Relaxed structures from a DFT study of interstitial S at the 1/2⟨110⟩ edge dislocation in Ir (Fm-3m)

They can include metastable forms and reference structures, such as a clean host or a free molecule. Learned potentials proposed many of the starting structures, and made any amorphous part.

The defect in the dipole's cell (Ir744S), relaxed in PBEsol with the first 496 atoms held:
745
Lattice="42.242 0 0 0.0701 26.5451 2.3458 0 0 9.383" pbc="T T T"
Ir 2.668 1.22 0.73
Ir 16.853 1.278 0.72
Ir 5.489 1.352 0.706
Ir 8.315 1.439 0.677
Ir 11.181 1.449 0.669
Ir 14.026 1.4 0.69
Ir 28.224 7.383 0.734
Ir 30.926 7.353 0.733
Ir 33.63 7.372 0.733
Ir 36.332 7.435 0.734
Ir 25.526 7.457 0.736
Ir 39.026 7.532 0.736
Ir 22.84 7.565 0.741
Ir 41.702 7.654 0.747
Ir 39.303 0.955 0.769
Ir 42.103 1.085 0.75
Ir 20.177 7.7 0.76
Ir 2.107 7.796 0.775
Ir 17.555 7.863 0.803
Ir 4.707 7.96 0.83
Ir 7.276 8.044 0.896
Ir 9.841 8.022 0.949
Ir 12.414 8.031 0.931
Ir 14.977 8.009 0.867
Ir 6.8 3.602 1.431
Ir 9.733 3.622 1.377
Ir 12.665 3.618 1.392
Ir 37.836 3.08 1.538
Ir 40.616 3.198 1.523
Ir 1.162 3.329 1.503
Ir 18.383 3.382 1.49
Ir 3.962 3.468 1.474
Ir 15.565 3.534 1.456
Ir 26.924 9.634 1.507
Ir 29.598 9.582 1.502
Ir 32.273 9.576 1.502
Ir 34.949 9.616 1.505
Ir 24.257 9.728 1.515
Ir 37.622 9.698 1.511
Ir 40.283 9.813 1.522
Ir 0.686 9.95 1.541
Ir 21.604 9.854 1.529
Ir 40.096 16.521 1.542
Ir 18.97 10.005 1.554
Ir 3.313 10.1 1.57
Ir 5.931 10.223 1.606
Ir 13.737 10.248 1.623
Ir 16.351 10.158 1.589
Ir 8.541 10.271 1.633
Ir 11.137 10.272 1.638
Ir 0.492 16.664 1.564
Ir 3.149 16.787 1.577
Ir 16.514 16.827 1.579
Ir 5.818 16.881 1.584
Ir 8.494 16.936 1.588
Ir 11.169 16.945 1.59
Ir 13.844 16.908 1.586
Ir 8.284 5.759 2.011
Ir 11.192 5.761 1.983
Ir 14.15 5.728 2.069
Ir 17.116 5.632 2.23
Ir 5.264 5.703 2.182
Ir 33.652 5.159 2.313
Ir 36.393 5.227 2.308
Ir 39.138 5.327 2.3
Ir 22.684 5.359 2.296
Ir 41.892 5.447 2.288
Ir 19.923 5.49 2.277
Ir 2.424 5.579 2.26
Ir 33.597 11.81 2.27
Ir 36.253 11.873 2.282
Ir 22.99 12.017 2.301
Ir 38.904 11.98 2.296
Ir 41.544 12.115 2.315
Ir 20.355 12.164 2.323
Ir 1.937 12.261 2.339
Ir 38.68 18.671 2.3
Ir 41.312 18.822 2.337
Ir 40.864 25.39 2.347
Ir 1.424 25.523 2.329
Ir 4.221 25.648 2.309
Ir 7.017 25.749 2.291
Ir 15.44 25.696 2.301
Ir 9.823 25.798 2.282
Ir 12.638 25.779 2.285
Ir 17.726 12.317 2.352
Ir 4.569 12.395 2.368
Ir 15.094 12.433 2.383
Ir 7.204 12.476 2.398
Ir 9.835 12.503 2.415
Ir 12.462 12.49 2.409
Ir 1.739 18.95 2.353
Ir 4.428 19.056 2.357
Ir 7.128 19.131 2.358
Ir 15.235 19.091 2.356
Ir 9.832 19.166 2.358
Ir 12.534 19.152 2.358
Ir 6.901 1.404 3.036
Ir 12.611 1.437 3.022
Ir 9.741 1.451 3.015
Ir 37.904 0.892 3.124
Ir 40.702 1.019 3.105
Ir 1.263 1.153 3.086
Ir 18.266 1.205 3.077
Ir 4.078 1.289 3.065
Ir 15.44 1.345 3.052
Ir 26.874 7.415 3.08
Ir 29.575 7.362 3.079
Ir 32.278 7.357 3.079
Ir 34.981 7.399 3.079
Ir 24.181 7.507 3.083
Ir 37.68 7.48 3.08
Ir 21.505 7.63 3.094
Ir 40.367 7.59 3.086
Ir 0.788 7.722 3.104
Ir 18.86 7.777 3.123
Ir 3.413 7.877 3.145
Ir 37.529 14.145 3.074
Ir 40.161 14.284 3.102
Ir 0.554 14.429 3.126
Ir 19.109 14.479 3.132
Ir 3.196 14.561 3.144
Ir 16.465 14.604 3.149
Ir 0.226 21.094 3.146
Ir 2.979 21.211 3.135
Ir 5.723 21.307 3.128
Ir 13.938 21.339 3.125
Ir 16.682 21.254 3.132
Ir 8.463 21.368 3.123
Ir 11.2 21.38 3.123
Ir 16.264 7.949 3.179
Ir 5.994 8.019 3.209
Ir 13.695 8.034 3.247
Ir 5.849 14.661 3.157
Ir 8.505 14.715 3.168
Ir 11.159 14.723 3.171
Ir 13.813 14.687 3.163
Ir 39.701 20.963 3.17
Ir 8.557 8.041 3.273
Ir 11.129 8.018 3.297
Ir 8.262 3.624 3.741
Ir 11.193 3.619 3.722
Ir 19.783 3.308 3.849
Ir 2.56 3.398 3.836
Ir 5.374 3.54 3.803
Ir 16.979 3.456 3.82
Ir 14.134 3.597 3.773
Ir 28.261 9.602 3.85
Ir 30.936 9.573 3.847
Ir 33.611 9.59 3.849
Ir 36.449 3.028 3.89
Ir 39.225 3.137 3.877
Ir 42.009 3.262 3.859
Ir 25.59 9.676 3.856
Ir 36.286 9.652 3.853
Ir 22.928 9.787 3.867
Ir 38.954 9.752 3.861
Ir 20.285 9.927 3.886
Ir 41.608 9.879 3.876
Ir 2.001 10.024 3.9
Ir 17.659 10.085 3.916
Ir 4.623 10.17 3.934
Ir 38.783 16.446 3.872
Ir 41.413 16.594 3.9
Ir 1.818 16.728 3.917
Ir 4.482 16.838 3.927
Ir 17.845 16.773 3.92
Ir 7.156 16.914 3.933
Ir 9.832 16.946 3.935
Ir 12.507 16.933 3.934
Ir 15.18 16.873 3.929
Ir 40.962 23.214 3.93
Ir 1.507 23.342 3.911
Ir 4.286 23.459 3.897
Ir 7.058 23.548 3.886
Ir 15.374 23.501 3.892
Ir 9.83 23.593 3.882
Ir 12.601 23.575 3.884
Ir 15.043 10.213 3.953
Ir 7.238 10.257 3.968
Ir 9.84 10.274 3.984
Ir 12.435 10.265 3.979
Ir 9.744 5.763 4.33
Ir 6.777 5.737 4.43
Ir 12.648 5.752 4.35
Ir 15.676 5.691 4.517
Ir 24.061 5.301 4.647
Ir 37.765 5.274 4.65
Ir 21.305 5.423 4.634
Ir 40.514 5.385 4.641
Ir 1.031 5.513 4.623
Ir 3.833 5.646 4.58
Ir 18.526 5.561 4.604
Ir 34.925 11.836 4.621
Ir 37.58 11.921 4.634
Ir 5.619 25.703 4.646
Ir 14.04 25.745 4.637
Ir 8.418 25.781 4.63
Ir 11.232 25.798 4.628
Ir 32.284 5.142 4.66
Ir 35.022 5.188 4.657
Ir 40.225 12.045 4.651
Ir 21.671 12.089 4.657
Ir 0.62 12.187 4.672
Ir 19.04 12.241 4.683
Ir 3.253 12.332 4.699
Ir 5.886 12.443 4.729
Ir 16.41 12.382 4.713
Ir 13.778 12.468 4.744
Ir 39.99 18.75 4.668
Ir 0.401 18.888 4.692
Ir 3.081 19.006 4.701
Ir 16.582 19.046 4.701
Ir 5.777 19.098 4.703
Ir 13.885 19.127 4.703
Ir 8.48 19.154 4.704
Ir 11.183 19.165 4.704
Ir 39.46 25.323 4.703
Ir 42.266 25.457 4.684
Ir 2.823 25.587 4.665
Ir 16.84 25.638 4.656
Ir 8.52 12.495 4.755
Ir 11.148 12.501 4.761
Ir 42.103 1.085 5.442
Ir 2.668 1.22 5.422
Ir 16.853 1.279 5.411
Ir 5.489 1.353 5.398
Ir 8.315 1.439 5.369
Ir 11.181 1.449 5.36
Ir 14.027 1.4 5.381
Ir 28.224 7.383 5.425
Ir 30.926 7.353 5.424
Ir 33.63 7.372 5.425
Ir 36.332 7.435 5.425
Ir 25.526 7.457 5.427
Ir 39.026 7.532 5.428
Ir 22.84 7.565 5.433
Ir 41.702 7.653 5.439
Ir 36.212 14.091 5.404
Ir 38.845 14.211 5.434
Ir 39.303 0.955 5.46
Ir 20.177 7.7 5.451
Ir 2.107 7.796 5.467
Ir 17.555 7.863 5.494
Ir 4.706 7.96 5.521
Ir 41.478 14.357 5.46
Ir 1.874 14.498 5.481
Ir 17.789 14.546 5.487
Ir 4.521 14.617 5.497
Ir 7.177 14.694 5.509
Ir 9.832 14.725 5.517
Ir 12.485 14.711 5.514
Ir 15.139 14.652 5.502
Ir 41.089 21.03 5.501
Ir 1.604 21.155 5.486
Ir 4.352 21.263 5.477
Ir 7.094 21.343 5.471
Ir 15.309 21.3 5.474
Ir 9.832 21.38 5.468
Ir 12.568 21.366 5.469
Ir 7.276 8.044 5.588
Ir 9.841 8.022 5.641
Ir 12.414 8.031 5.622
Ir 14.977 8.009 5.559
Ir 15.564 3.534 6.148
Ir 6.8 3.602 6.122
Ir 9.733 3.622 6.068
Ir 12.665 3.618 6.084
Ir 37.836 3.08 6.229
Ir 40.616 3.198 6.214
Ir 1.162 3.329 6.194
Ir 18.384 3.381 6.181
Ir 3.962 3.468 6.166
Ir 26.924 9.634 6.198
Ir 29.598 9.582 6.194
Ir 32.273 9.576 6.193
Ir 34.949 9.616 6.197
Ir 24.257 9.728 6.206
Ir 37.622 9.698 6.203
Ir 40.283 9.813 6.213
Ir 0.686 9.95 6.232
Ir 21.604 9.854 6.221
Ir 18.97 10.005 6.245
Ir 40.096 16.521 6.234
Ir 2.897 23.403 6.249
Ir 16.763 23.449 6.244
Ir 5.673 23.508 6.236
Ir 13.988 23.544 6.232
Ir 8.444 23.577 6.229
Ir 11.215 23.592 6.228
Ir 3.313 10.1 6.262
Ir 5.931 10.223 6.298
Ir 13.737 10.248 6.314
Ir 16.351 10.158 6.28
Ir 8.541 10.271 6.324
Ir 11.137 10.272 6.33
Ir 0.492 16.664 6.256
Ir 3.149 16.787 6.269
Ir 16.514 16.827 6.271
Ir 5.818 16.881 6.276
Ir 8.494 16.936 6.28
Ir 11.169 16.945 6.281
Ir 13.844 16.908 6.277
Ir 39.565 23.145 6.288
Ir 0.115 23.28 6.266
Ir 8.284 5.759 6.702
Ir 11.192 5.761 6.675
Ir 14.15 5.728 6.76
Ir 17.116 5.632 6.922
Ir 5.264 5.703 6.873
Ir 33.652 5.159 7.005
Ir 36.393 5.227 7
Ir 39.138 5.327 6.992
Ir 22.684 5.359 6.987
Ir 41.892 5.447 6.98
Ir 19.923 5.49 6.968
Ir 2.424 5.579 6.952
Ir 33.597 11.81 6.962
Ir 36.253 11.873 6.973
Ir 22.99 12.017 6.993
Ir 38.904 11.98 6.988
Ir 41.544 12.115 7.006
Ir 20.355 12.164 7.015
Ir 1.936 12.261 7.031
Ir 17.726 12.317 7.043
Ir 38.68 18.671 6.992
Ir 41.312 18.822 7.029
Ir 1.739 18.95 7.044
Ir 4.428 19.056 7.048
Ir 7.128 19.131 7.049
Ir 15.235 19.091 7.048
Ir 9.832 19.166 7.05
Ir 12.534 19.152 7.049
Ir 40.864 25.39 7.039
Ir 1.424 25.523 7.02
Ir 4.221 25.648 7.001
Ir 7.017 25.749 6.983
Ir 15.441 25.696 6.992
Ir 9.823 25.798 6.973
Ir 12.638 25.779 6.977
Ir 4.569 12.395 7.059
Ir 15.094 12.433 7.075
Ir 7.204 12.476 7.089
Ir 9.835 12.503 7.106
Ir 12.462 12.49 7.101
Ir 15.44 1.345 7.743
Ir 6.901 1.405 7.728
Ir 12.611 1.437 7.714
Ir 9.741 1.451 7.706
Ir 37.904 0.892 7.816
Ir 40.702 1.019 7.797
Ir 1.264 1.153 7.778
Ir 18.266 1.205 7.769
Ir 4.078 1.289 7.756
Ir 26.874 7.415 7.772
Ir 29.575 7.362 7.77
Ir 32.278 7.357 7.77
Ir 34.981 7.399 7.771
Ir 24.181 7.507 7.775
Ir 37.68 7.48 7.772
Ir 21.505 7.63 7.786
Ir 40.367 7.59 7.777
Ir 0.788 7.722 7.796
Ir 18.86 7.777 7.815
Ir 3.413 7.877 7.837
Ir 37.529 14.145 7.766
Ir 40.161 14.284 7.794
Ir 0.554 14.429 7.817
Ir 19.109 14.479 7.824
Ir 3.196 14.561 7.835
Ir 16.465 14.604 7.841
Ir 5.849 14.661 7.849
Ir 0.226 21.094 7.838
Ir 2.979 21.211 7.827
Ir 5.723 21.307 7.819
Ir 13.938 21.339 7.817
Ir 16.682 21.254 7.824
Ir 8.463 21.368 7.815
Ir 11.2 21.38 7.814
Ir 16.264 7.949 7.87
Ir 5.994 8.019 7.9
Ir 13.695 8.034 7.938
Ir 8.505 14.715 7.86
Ir 11.159 14.723 7.863
Ir 13.813 14.687 7.855
Ir 39.701 20.963 7.862
Ir 8.558 8.041 7.964
Ir 11.129 8.018 7.988
Ir 8.262 3.625 8.433
Ir 11.194 3.619 8.413
Ir 19.783 3.308 8.541
Ir 2.56 3.398 8.527
Ir 5.374 3.54 8.494
Ir 16.979 3.456 8.511
Ir 14.134 3.597 8.465
Ir 28.261 9.602 8.542
Ir 30.935 9.573 8.539
Ir 33.611 9.59 8.54
Ir 25.59 9.676 8.547
Ir 36.286 9.652 8.545
Ir 36.449 3.028 8.582
Ir 39.225 3.137 8.568
Ir 42.009 3.262 8.551
Ir 22.928 9.787 8.558
Ir 38.954 9.752 8.553
Ir 20.285 9.927 8.577
Ir 41.608 9.879 8.567
Ir 2.001 10.024 8.591
Ir 17.659 10.085 8.608
Ir 4.623 10.17 8.625
Ir 15.043 10.213 8.644
Ir 38.783 16.446 8.564
Ir 41.413 16.594 8.592
Ir 1.818 16.728 8.609
Ir 4.482 16.838 8.619
Ir 17.845 16.773 8.612
Ir 7.156 16.914 8.624
Ir 9.832 16.946 8.627
Ir 12.507 16.933 8.625
Ir 15.18 16.873 8.62
Ir 40.962 23.214 8.622
Ir 1.507 23.342 8.603
Ir 4.286 23.459 8.588
Ir 7.058 23.548 8.577
Ir 15.374 23.501 8.583
Ir 9.83 23.593 8.574
Ir 12.601 23.575 8.575
Ir 7.238 10.257 8.659
Ir 9.84 10.274 8.675
Ir 12.435 10.265 8.671
Ir 9.744 5.764 9.022
Ir 12.648 5.752 9.041
Ir 6.776 5.737 9.122
Ir 15.676 5.691 9.209
Ir 35.022 5.188 9.348
Ir 24.061 5.301 9.339
Ir 37.765 5.274 9.342
Ir 21.305 5.423 9.326
Ir 40.515 5.385 9.332
Ir 1.031 5.513 9.315
Ir 3.833 5.646 9.271
Ir 18.526 5.561 9.295
Ir 34.925 11.836 9.313
Ir 37.58 11.921 9.326
Ir 40.225 12.045 9.342
Ir 21.671 12.089 9.349
Ir 16.84 25.638 9.348
Ir 5.619 25.703 9.337
Ir 14.04 25.745 9.329
Ir 8.418 25.781 9.322
Ir 11.232 25.798 9.319
Ir 32.284 5.142 9.352
Ir 0.62 12.187 9.363
Ir 19.04 12.241 9.374
Ir 3.253 12.332 9.39
Ir 5.886 12.443 9.421
Ir 16.41 12.382 9.404
Ir 8.52 12.495 9.446
Ir 13.777 12.468 9.436
Ir 39.99 18.75 9.36
Ir 0.401 18.888 9.384
Ir 3.081 19.006 9.393
Ir 16.582 19.046 9.392
Ir 5.777 19.098 9.395
Ir 13.885 19.127 9.395
Ir 8.48 19.154 9.395
Ir 11.183 19.165 9.395
Ir 39.46 25.323 9.395
Ir 42.266 25.457 9.375
Ir 2.823 25.587 9.356
Ir 11.148 12.501 9.452
Ir 36.212 14.091 10.096
Ir 38.845 14.211 10.126
Ir 41.478 14.357 10.152
Ir 1.874 14.498 10.172
Ir 17.789 14.546 10.179
Ir 4.521 14.617 10.188
Ir 7.177 14.694 10.201
Ir 9.832 14.725 10.209
Ir 12.485 14.711 10.206
Ir 15.139 14.652 10.194
Ir 41.089 21.03 10.192
Ir 1.604 21.155 10.178
Ir 4.352 21.263 10.168
Ir 7.094 21.343 10.162
Ir 15.309 21.3 10.166
Ir 9.832 21.38 10.16
Ir 12.568 21.366 10.161
Ir 2.897 23.403 10.941
Ir 16.763 23.449 10.936
Ir 5.673 23.508 10.928
Ir 13.988 23.544 10.924
Ir 8.444 23.577 10.92
Ir 11.215 23.592 10.92
Ir 39.565 23.145 10.979
Ir 0.115 23.28 10.957
Ir 22.475 1.002 0.747
Ir 19.668 1.141 0.738
Ir 28.101 0.708 0.765
Ir 30.917 0.704 0.804
Ir 25.299 0.84 0.755
Ir 33.74 0.774 0.8
Ir 36.524 0.853 0.789
Ir 29.523 2.914 1.54
Ir 26.758 2.98 1.529
Ir 35.07 2.998 1.548
Ir 23.975 3.105 1.52
Ir 21.182 3.242 1.51
Ir 29.642 16.234 1.483
Ir 32.247 16.216 1.48
Ir 27.05 16.3 1.504
Ir 34.855 16.263 1.494
Ir 24.431 16.414 1.523
Ir 37.47 16.377 1.517
Ir 21.805 16.562 1.545
Ir 32.297 2.934 1.55
Ir 19.169 16.706 1.566
Ir 30.962 18.422 2.22
Ir 33.516 18.443 2.226
Ir 28.396 18.574 2.216
Ir 30.912 5.13 2.312
Ir 25.441 5.239 2.301
Ir 28.18 5.157 2.309
Ir 28.285 11.816 2.279
Ir 30.94 11.786 2.272
Ir 25.635 11.9 2.289
Ir 25.83 18.549 2.272
Ir 36.084 18.522 2.269
Ir 23.223 18.722 2.307
Ir 20.583 18.862 2.334
Ir 17.919 18.989 2.35
Ir 26.665 25.101 2.331
Ir 23.832 25.304 2.336
Ir 21.025 25.45 2.324
Ir 18.232 25.579 2.315
Ir 29.653 25.026 2.411
Ir 32.484 25.101 2.42
Ir 35.286 25.166 2.397
Ir 38.079 25.268 2.37
Ir 29.63 14.011 3.037
Ir 32.259 14.004 3.041
Ir 29.497 0.677 3.128
Ir 26.702 0.768 3.107
Ir 35.129 0.807 3.14
Ir 23.886 0.92 3.093
Ir 21.074 1.071 3.088
Ir 34.895 14.047 3.054
Ir 27 14.074 3.061
Ir 24.367 14.184 3.086
Ir 21.738 14.328 3.108
Ir 24.792 20.846 3.059
Ir 22.095 21.007 3.112
Ir 19.395 21.139 3.124
Ir 32.337 0.738 3.152
Ir 36.925 20.841 3.22
Ir 34.073 20.763 3.34
Ir 31.199 20.7 3.533
Ir 28.197 20.784 3.661
Ir 30.94 16.219 3.826
Ir 33.549 16.233 3.83
Ir 28.354 16.262 3.829
Ir 28.141 2.932 3.885
Ir 30.903 2.907 3.89
Ir 25.37 3.035 3.87
Ir 33.683 2.962 3.897
Ir 22.581 3.172 3.861
Ir 25.741 16.342 3.854
Ir 36.162 16.312 3.85
Ir 23.12 16.489 3.879
Ir 20.492 16.639 3.903
Ir 26.418 22.897 3.884
Ir 23.667 23.128 3.911
Ir 20.899 23.27 3.899
Ir 18.135 23.394 3.896
Ir 32.579 22.896 4.045
Ir 35.412 22.972 3.991
Ir 38.192 23.084 3.955
Ir 29.774 22.859 4.131
Ir 26.811 5.192 4.65
Ir 29.612 11.794 4.619
Ir 32.269 11.786 4.616
Ir 26.958 11.851 4.628
Ir 24.309 11.953 4.639
Ir 32.236 18.416 4.568
Ir 27.121 18.478 4.587
Ir 34.796 18.472 4.59
Ir 29.671 18.571 4.56
Ir 37.374 18.594 4.634
Ir 24.542 18.65 4.628
Ir 29.547 5.135 4.656
Ir 21.909 18.795 4.667
Ir 19.254 18.928 4.688
Ir 28.115 25.033 4.684
Ir 25.255 25.212 4.682
Ir 36.679 25.211 4.726
Ir 22.422 25.377 4.672
Ir 19.628 25.514 4.666
Ir 31.072 25.07 4.775
Ir 33.885 25.124 4.751
Ir 25.292 0.841 5.444
Ir 22.478 0.999 5.437
Ir 19.667 1.141 5.429
Ir 28.316 14.035 5.389
Ir 30.949 13.986 5.381
Ir 33.578 14.016 5.392
Ir 25.682 14.12 5.419
Ir 23.051 14.251 5.441
Ir 26.13 20.772 5.373
Ir 23.445 20.937 5.449
Ir 28.104 0.698 5.467
Ir 30.904 0.682 5.478
Ir 33.738 0.77 5.493
Ir 36.524 0.853 5.479
Ir 20.423 14.403 5.465
Ir 38.323 20.898 5.533
Ir 20.741 21.075 5.463
Ir 18.025 21.198 5.471
Ir 35.509 20.795 5.618
Ir 32.69 20.722 5.756
Ir 29.659 20.798 5.97
Ir 29.523 2.908 6.234
Ir 32.288 2.923 6.238
Ir 26.76 2.973 6.222
Ir 35.071 2.998 6.241
Ir 23.976 3.103 6.212
Ir 21.182 3.242 6.2
Ir 29.656 16.21 6.164
Ir 32.247 16.217 6.169
Ir 27.047 16.282 6.183
Ir 34.855 16.264 6.185
Ir 24.431 16.417 6.208
Ir 37.471 16.376 6.208
Ir 21.807 16.564 6.237
Ir 27.873 22.81 6.188
Ir 25.058 23.051 6.249
Ir 22.268 23.2 6.24
Ir 19.513 23.333 6.243
Ir 19.168 16.705 6.257
Ir 36.8 23.026 6.318
Ir 31.243 22.865 6.407
Ir 34.021 22.934 6.357
Ir 28.427 18.413 6.932
Ir 33.518 18.435 6.923
Ir 30.952 18.454 6.892
Ir 30.913 5.13 7.002
Ir 25.441 5.239 6.992
Ir 28.18 5.157 6.998
Ir 28.284 11.818 6.968
Ir 30.941 11.783 6.964
Ir 25.632 11.898 6.979
Ir 36.085 18.522 6.959
Ir 25.841 18.571 6.954
Ir 23.225 18.717 6.997
Ir 20.584 18.864 7.024
Ir 17.918 18.988 7.04
Ir 29.538 24.972 7.049
Ir 26.704 25.109 7.031
Ir 23.821 25.299 7.019
Ir 21.023 25.448 7.016
Ir 18.232 25.58 7.007
Ir 32.491 25.093 7.109
Ir 35.286 25.166 7.087
Ir 38.076 25.267 7.06
Ir 27.4 20.62 7.645
Ir 29.632 14.003 7.73
Ir 32.261 14 7.73
Ir 34.895 14.047 7.746
Ir 29.509 0.68 7.824
Ir 32.324 0.726 7.833
Ir 26.7 0.759 7.798
Ir 35.132 0.81 7.833
Ir 23.88 0.926 7.788
Ir 21.073 1.072 7.779
Ir 26.999 14.066 7.751
Ir 24.367 14.19 7.775
Ir 21.739 14.327 7.799
Ir 24.747 20.853 7.764
Ir 22.072 21.004 7.803
Ir 19.376 21.14 7.812
Ir 36.924 20.843 7.912
Ir 34.103 20.762 8.036
Ir 31.288 20.711 8.134
Ir 28.353 16.237 8.524
Ir 30.95 16.21 8.511
Ir 33.55 16.229 8.523
Ir 25.736 16.337 8.541
Ir 36.163 16.313 8.542
Ir 28.141 2.933 8.572
Ir 30.908 2.911 8.583
Ir 25.37 3.035 8.561
Ir 33.682 2.96 8.586
Ir 22.578 3.176 8.554
Ir 23.12 16.495 8.573
Ir 20.49 16.636 8.593
Ir 26.393 22.981 8.584
Ir 23.638 23.122 8.589
Ir 38.195 23.084 8.646
Ir 20.891 23.27 8.588
Ir 18.132 23.396 8.59
Ir 29.828 22.869 8.665
Ir 32.627 22.904 8.74
Ir 35.419 22.978 8.685
Ir 32.237 18.433 9.247
Ir 29.546 5.137 9.346
Ir 26.811 5.193 9.341
Ir 26.958 11.849 9.32
Ir 29.612 11.797 9.31
Ir 32.267 11.79 9.311
Ir 24.311 11.958 9.332
Ir 29.684 18.446 9.258
Ir 27.126 18.459 9.286
Ir 34.799 18.468 9.284
Ir 37.375 18.595 9.326
Ir 24.537 18.655 9.329
Ir 21.904 18.789 9.361
Ir 19.253 18.928 9.38
Ir 28.138 25.005 9.407
Ir 33.894 25.129 9.447
Ir 25.232 25.215 9.373
Ir 36.682 25.213 9.42
Ir 22.424 25.378 9.365
Ir 19.628 25.515 9.358
S 28.174 21.549 9.5
Ir 31.063 25.056 9.461
Ir 28.313 14.032 10.087
Ir 30.944 14.004 10.075
Ir 33.578 14.015 10.084
Ir 25.685 14.124 10.111
Ir 23.054 14.261 10.135
Ir 23.414 20.936 10.128
Ir 20.423 14.401 10.156
Ir 26.113 20.73 10.16
Ir 38.331 20.898 10.222
Ir 20.728 21.072 10.15
Ir 18.026 21.199 10.165
Ir 35.522 20.793 10.311
Ir 32.671 20.739 10.444
Ir 29.905 20.667 10.607
Ir 22.272 23.201 10.938
Ir 19.521 23.335 10.936
Ir 25.021 23.04 10.95
Ir 36.802 23.026 11.011
Ir 31.227 22.89 11.112
Ir 34.022 22.932 11.056
Ir 28.154 22.902 11.283
